Relaxed structures: HfC on GaP(110)

The contact is strained to fit the semiconductor's face, in one or more orientations, and the learned potential PET-MAD chose the terminations. DFT then relaxed each cell, with the semiconductor's middle held.

A periodic cell with two interfaces (C24Ga40Hf32P42), relaxed in r2SCAN:
138
Lattice="3.8537 5.45 0 -7.7075 5.45 0 2.5553 -2.7077 38.4372" pbc="T T T"
Ga -1.927 2.725 0
Ga 1.927 2.725 0
P -3.854 4.088 0
P 0 4.088 0
Ga -1.927 8.175 0
P -3.854 9.537 0
Ga 0 0 1.927
P -1.927 1.363 1.927
Ga -3.854 5.45 1.927
Ga 0 5.45 1.927
P -5.781 6.812 1.927
P -1.927 6.812 1.927
Ga -1.927 2.725 3.854
Ga 1.927 2.725 3.854
P -3.854 4.088 3.854
P 0 4.087 3.854
Ga -1.927 8.175 3.854
P -3.854 9.537 3.854
Ga 0.014 0.022 5.71
P -1.93 1.374 5.814
Ga -3.865 5.444 5.795
Ga 0.007 5.437 5.802
P -5.779 6.826 5.791
P -1.913 6.785 5.775
P -3.817 9.479 7.521
Ga 1.925 2.729 7.748
P -0.008 4.067 7.744
Ga -1.883 8.14 7.696
Ga -1.952 2.742 7.764
P -3.866 4.109 7.765
Ga 0.098 0.076 9.277
P -1.895 1.286 9.646
Ga -3.973 5.625 9.59
P -1.852 6.709 9.667
P 1.854 1.538 9.765
Ga 0.097 5.288 9.768
P 3.668 3.826 10.803
Ga -2.167 8.143 11.528
P -4.423 4.849 11.789
Ga -1.277 1.559 11.899
P 0.343 4.147 12.063
Hf 2.395 2.594 12.618
Hf 0.662 -0.243 12.75
Hf -1.715 5.462 12.784
Hf -3.567 2.725 12.883
C 1.41 1.277 14.202
C 3.323 3.971 14.168
Hf -0.544 2.641 14.344
C -2.491 4.008 14.287
Hf 1.344 5.341 14.349
C -0.586 6.691 14.274
Hf -4.399 5.372 14.484
Hf -2.478 8.06 14.482
C -1.511 1.269 15.847
Hf 0.403 -0.093 15.942
Hf 2.331 2.639 15.929
C -5.371 3.995 15.943
C 0.421 3.997 15.855
C -3.448 6.725 15.946
Hf -3.435 2.62 15.992
Hf -1.514 5.344 15.969
C 1.374 1.273 17.536
C 3.294 3.998 17.537
Hf -0.549 2.626 17.56
C -2.469 3.986 17.576
Hf -4.411 5.355 17.603
Hf 1.377 5.354 17.558
C -0.544 6.715 17.571
Hf -2.481 8.083 17.607
Hf 0.406 -0.091 19.143
Hf 2.332 2.63 19.129
C -1.515 1.263 19.186
Hf -3.433 2.622 19.176
C -5.368 3.99 19.209
C 0.417 3.995 19.186
Hf -1.507 5.351 19.168
C -3.438 6.716 19.2
C 1.369 1.26 20.813
Hf -0.557 2.631 20.793
C -2.472 3.998 20.841
C 3.301 3.995 20.832
Hf -4.399 5.343 20.781
Hf 1.374 5.355 20.768
Hf -2.467 8.074 20.78
C -0.54 6.722 20.857
Hf 0.405 -0.113 22.309
Hf 2.318 2.594 22.254
Hf -3.417 2.651 22.381
Hf -1.51 5.352 22.373
C 0.418 3.949 22.527
C -5.381 4.008 22.538
C -3.459 6.712 22.511
C -1.468 1.272 22.554
Hf 1.47 5.24 23.985
Hf -4.542 5.506 23.978
Hf -2.503 8.094 24.002
Hf -0.487 2.601 24.074
P -0.471 6.711 24.269
P -2.534 4.13 24.588
P 3.898 4.62 24.968
Ga 2.387 2.65 25.101
Ga 0.527 3.964 26.392
Ga 0.538 6.412 26.434
P -1.116 1.839 26.705
P -1.594 7.33 26.719
Ga -2.976 5.405 26.791
P 2.633 1.182 26.906
Ga 0.503 0.133 27.021
P 0.704 3.968 28.787
P -3.197 4.111 28.778
Ga -1.37 8.294 28.82
Ga 2.619 2.616 28.873
Ga -1.287 2.757 28.876
P 4.399 4.154 28.886
Ga -3.188 5.455 30.721
Ga 0.647 5.464 30.669
P -1.278 6.842 30.69
Ga 0.599 0.02 30.802
P 2.576 1.31 30.796
P -1.312 1.373 30.762
P 0.627 4.111 32.623
Ga -1.28 8.175 32.647
Ga -1.303 2.749 32.669
Ga 2.552 2.741 32.666
P -3.215 4.105 32.654
P 4.488 4.081 32.684
Ga 0.628 0.017 34.583
P -1.298 1.38 34.583
P 2.555 1.38 34.583
Ga -3.225 5.467 34.583
Ga 0.628 5.467 34.583
P -1.298 6.83 34.583
Ga -1.298 2.742 36.51
Ga 2.555 2.742 36.51
P -3.225 4.105 36.51
P 0.628 4.105 36.51
P 4.482 4.105 36.51
Ga -1.299 8.192 36.51

A periodic cell with two interfaces (C60Ga74Hf72P78), relaxed in r2SCAN:
284
Lattice="-7.7075 5.45 0 -3.8537 -10.9 0 -2.1169 -2.723 44.9784" pbc="T T T"
Ga -5.781 -8.175 0
P -7.707 -6.813 0
P -3.854 -6.812 0
Ga -9.634 -2.725 0
Ga -5.781 -2.725 0
Ga -1.927 -2.725 0
P -7.707 -1.363 0
P -3.854 -1.363 0
Ga -5.781 2.725 0
P -7.707 4.088 0
P -5.781 -9.538 1.927
Ga -7.708 -5.45 1.927
Ga -3.854 -5.45 1.927
Ga -11.561 -5.45 1.927
P -9.634 -4.088 1.927
P -5.781 -4.088 1.927
P -1.927 -4.088 1.927
Ga -7.707 0 1.927
Ga -3.854 0 1.927
P -5.781 1.362 1.927
Ga -5.781 -8.175 3.854
P -7.707 -6.813 3.854
P -3.854 -6.812 3.854
Ga -9.634 -2.725 3.854
Ga -5.781 -2.725 3.854
Ga -1.927 -2.725 3.854
P -7.707 -1.363 3.854
P -3.854 -1.363 3.854
Ga -5.781 2.725 3.854
P -7.707 4.088 3.854
P -5.785 -9.543 5.776
Ga -11.558 -5.451 5.781
Ga -7.702 -5.456 5.794
Ga -3.846 -5.455 5.779
P -9.633 -4.092 5.797
P -5.776 -4.093 5.798
P -1.925 -4.089 5.78
Ga -7.71 -0.007 5.774
Ga -3.861 0 5.764
P -5.779 1.361 5.782
Ga -5.769 -8.174 7.697
P -7.689 -6.793 7.743
P -3.852 -6.83 7.694
Ga -5.792 -2.748 7.748
Ga -1.932 -2.714 7.702
P -7.724 -1.405 7.671
P -3.867 -1.375 7.669
Ga -5.749 2.726 7.712
P -7.688 4.059 7.685
Ga -9.649 -2.775 7.765
Ga -7.712 0.046 9.503
Ga -3.82 0.017 9.55
P -5.719 -9.609 9.568
Ga -11.559 -5.557 9.646
Ga -3.889 -5.446 9.589
P -1.963 -4.133 9.578
P -5.778 1.348 9.619
Ga -7.698 -5.462 9.729
P -9.657 -4.136 9.745
P -5.787 -4.069 9.738
P -7.701 -1.277 11.39
P -3.709 -1.339 11.433
Ga -5.66 -8.262 11.46
P -7.691 -7.052 11.493
P -3.89 -6.731 11.529
P -7.836 3.931 11.548
Ga -1.969 -2.966 11.612
Ga -9.621 -2.611 11.569
Ga -5.723 -2.512 11.555
Ga -5.845 2.599 11.641
Ga -7.702 -0.456 13.543
Ga -3.758 -0.28 13.522
Ga -4.602 -11.418 13.579
Ga -4.518 -5.89 13.648
Ga -7.261 -6.639 13.698
P -5.761 1.318 13.669
P -5.347 -8.901 13.776
P -1.855 -4.201 13.756
P -9.222 -3.272 13.804
P -9.845 -5.479 13.914
P -5.545 -2.634 13.912
Hf -6 -10.398 15.808
Hf -8.556 -8.568 15.83
Hf -5.652 -7.226 15.804
Hf -2.716 -5.835 15.798
Hf -10.818 -3.578 15.781
Hf -2.424 -2.632 15.777
Hf -7.857 -2.241 15.796
Hf -5.039 -0.862 15.832
Hf -7.585 0.995 15.813
Hf -11.074 -6.698 15.915
Hf -8.229 -5.351 15.896
Hf -5.347 -4.065 15.909
C -3.817 -7.332 17.015
C -11.869 -5.091 17.047
C -3.469 -4.166 16.983
C -3.221 -0.999 17.041
C -8.622 -0.534 17.021
C -5.752 0.852 17.041
C -8.345 2.649 17.012
C -6.725 -8.728 17.053
C -9.268 -6.883 17.078
C -6.394 -5.555 17.084
C -8.995 -3.696 17.079
C -6.063 -2.369 17.089
Hf -4.902 -8.864 18.473
Hf -7.455 -7.06 18.492
Hf -4.572 -5.707 18.492
Hf -10.032 -5.214 18.515
Hf -7.147 -3.869 18.506
Hf -4.255 -2.499 18.492
Hf -9.713 -2.052 18.466
Hf -1.377 -1.143 18.498
Hf -6.83 -0.69 18.481
Hf -3.938 0.672 18.481
Hf -9.392 1.122 18.482
Hf -6.504 2.488 18.506
C -5.966 -10.371 19.791
C -8.54 -8.559 19.805
C -5.636 -7.194 19.801
C -11.108 -6.739 19.801
C -2.748 -5.825 19.792
C -8.214 -5.376 19.811
C -5.314 -4.019 19.799
C -10.785 -3.555 19.803
C -2.427 -2.656 19.792
C -7.893 -2.194 19.797
C -4.999 -0.84 19.799
C -7.573 0.986 19.791
Hf -6.712 -8.708 21.172
Hf -3.819 -7.345 21.171
Hf -9.28 -6.891 21.178
Hf -6.392 -5.53 21.175
Hf -11.852 -5.068 21.174
Hf -3.501 -4.167 21.171
Hf -8.959 -3.707 21.175
Hf -6.069 -2.347 21.173
Hf -3.182 -0.986 21.177
Hf -8.638 -0.532 21.172
Hf -5.747 0.828 21.174
Hf -8.319 2.648 21.177
C -5.21 -12.032 22.524
C -7.78 -10.217 22.522
C -4.888 -8.853 22.526
C -10.348 -8.396 22.523
C -7.457 -7.037 22.524
C -4.567 -5.675 22.526
C -10.029 -5.219 22.525
C -7.137 -3.858 22.52
C -4.245 -2.496 22.518
C -9.707 -2.039 22.521
C -6.816 -0.677 22.519
C -9.384 1.136 22.521
Hf -5.957 -10.363 23.872
Hf -8.523 -8.548 23.871
Hf -5.635 -7.186 23.869
Hf -11.095 -6.726 23.869
Hf -2.745 -5.819 23.864
Hf -8.203 -5.364 23.871
Hf -5.313 -4.005 23.867
Hf -10.774 -3.548 23.868
Hf -2.426 -2.639 23.87
Hf -7.88 -2.187 23.867
Hf -4.988 -0.825 23.871
Hf -7.559 0.995 23.865
C -9.27 -6.879 25.249
C -6.388 -5.519 25.249
C -3.494 -4.159 25.244
C -8.948 -3.697 25.241
C -6.058 -2.337 25.236
C -3.168 -0.97 25.244
C -8.632 -0.524 25.242
C -5.742 0.847 25.241
C -8.311 2.659 25.246
C -6.699 -8.693 25.253
C -3.819 -7.336 25.259
C -11.842 -5.06 25.255
Hf -10.333 -8.381 26.537
Hf -10.019 -5.192 26.546
Hf -7.112 -3.839 26.547
Hf -9.693 -2.022 26.545
Hf -6.794 -0.659 26.537
Hf -9.384 1.158 26.538
Hf -5.205 -12.012 26.564
Hf -7.763 -10.205 26.573
Hf -4.889 -8.846 26.57
Hf -7.44 -7.025 26.553
Hf -4.569 -5.669 26.559
Hf -4.23 -2.479 26.555
C -5.941 -10.343 28.021
C -8.545 -8.521 28.01
C -5.627 -7.161 28.044
C -11.099 -6.694 27.996
C -8.196 -5.358 28.006
C -5.314 -3.999 27.998
C -10.721 -3.563 28.015
C -2.39 -2.649 27.989
C -7.885 -2.151 27.987
C -4.964 -0.818 27.974
C -10.475 -0.385 27.982
C -7.576 0.986 27.993
Hf -6.735 -8.705 29.245
Hf -3.792 -7.342 29.221
Hf -9.265 -6.845 29.163
Hf -3.513 -4.16 29.199
Hf -8.895 -3.666 29.189
Hf -6.024 -2.285 29.179
Hf -8.638 -0.472 29.174
Hf -5.746 0.815 29.21
Hf -8.255 2.681 29.187
Hf -6.381 -5.515 29.276
Hf -11.847 -5.031 29.266
Hf -3.149 -0.983 29.252
P -7.835 -10.251 31.035
P -4.195 -2.514 31.116
P -7.773 -6.744 31.246
P -4.412 -5.905 31.171
P -10.378 -3.723 31.237
P -7.228 -0.887 31.192
P -12.337 -6.664 31.288
Ga -9.853 -8.407 31.398
Ga -9.694 1.99 31.411
Ga -5.127 -8.47 31.458
Ga -6.465 -3.406 31.504
P -9.889 -4.352 33.286
Ga -7.818 -10.512 33.362
Ga -11.87 -5.655 33.448
Ga -7.893 -5.689 33.381
Ga -4.099 -5.359 33.433
Ga -7.705 -0.046 33.376
P -5.752 -9.393 33.542
P -9.73 1.202 33.548
P -9.85 -9.333 33.55
P -6.116 -4.173 33.629
Ga -9.837 -2.769 35.202
P -4.018 -1.294 35.156
P -4.006 -6.787 35.317
Ga -2.138 -2.737 35.347
P -7.897 -1.395 35.299
P -7.903 -6.858 35.41
P -11.793 -6.846 35.44
Ga -5.958 -2.665 35.386
Ga -9.857 -8.136 35.507
Ga -5.906 -8.119 35.462
Ga -7.887 -10.928 37.196
P -9.823 -4.072 37.204
Ga -7.931 -0.015 37.243
P -9.833 -9.59 37.317
P -5.981 -9.533 37.318
Ga -11.761 -5.418 37.298
Ga -7.878 -5.408 37.259
Ga -4.012 -5.447 37.272
P -5.931 -4.068 37.281
P -9.831 1.38 37.289
Ga -9.819 -8.18 39.207
Ga -5.984 -8.159 39.22
P -11.742 -6.809 39.203
P -7.904 -6.792 39.187
P -4.043 -6.817 39.192
Ga -9.822 -2.731 39.175
Ga -5.959 -2.718 39.206
Ga -2.114 -2.714 39.21
P -7.901 -1.365 39.185
P -4.036 -1.351 39.172
Ga -7.897 -10.898 41.125
P -9.824 -9.536 41.125
P -5.971 -9.536 41.125
Ga -11.751 -5.448 41.125
Ga -7.897 -5.448 41.125
Ga -4.044 -5.448 41.125
P -9.824 -4.086 41.125
P -5.971 -4.086 41.125
Ga -7.897 0.002 41.125
P -9.824 1.364 41.125
Ga -9.824 -8.173 43.052
Ga -5.971 -8.173 43.052
P -11.751 -6.811 43.052
P -7.897 -6.811 43.052
P -4.044 -6.811 43.052
Ga -9.824 -2.723 43.052
Ga -5.971 -2.723 43.052
Ga -2.117 -2.723 43.052
P -7.897 -1.361 43.052
P -4.044 -1.361 43.052
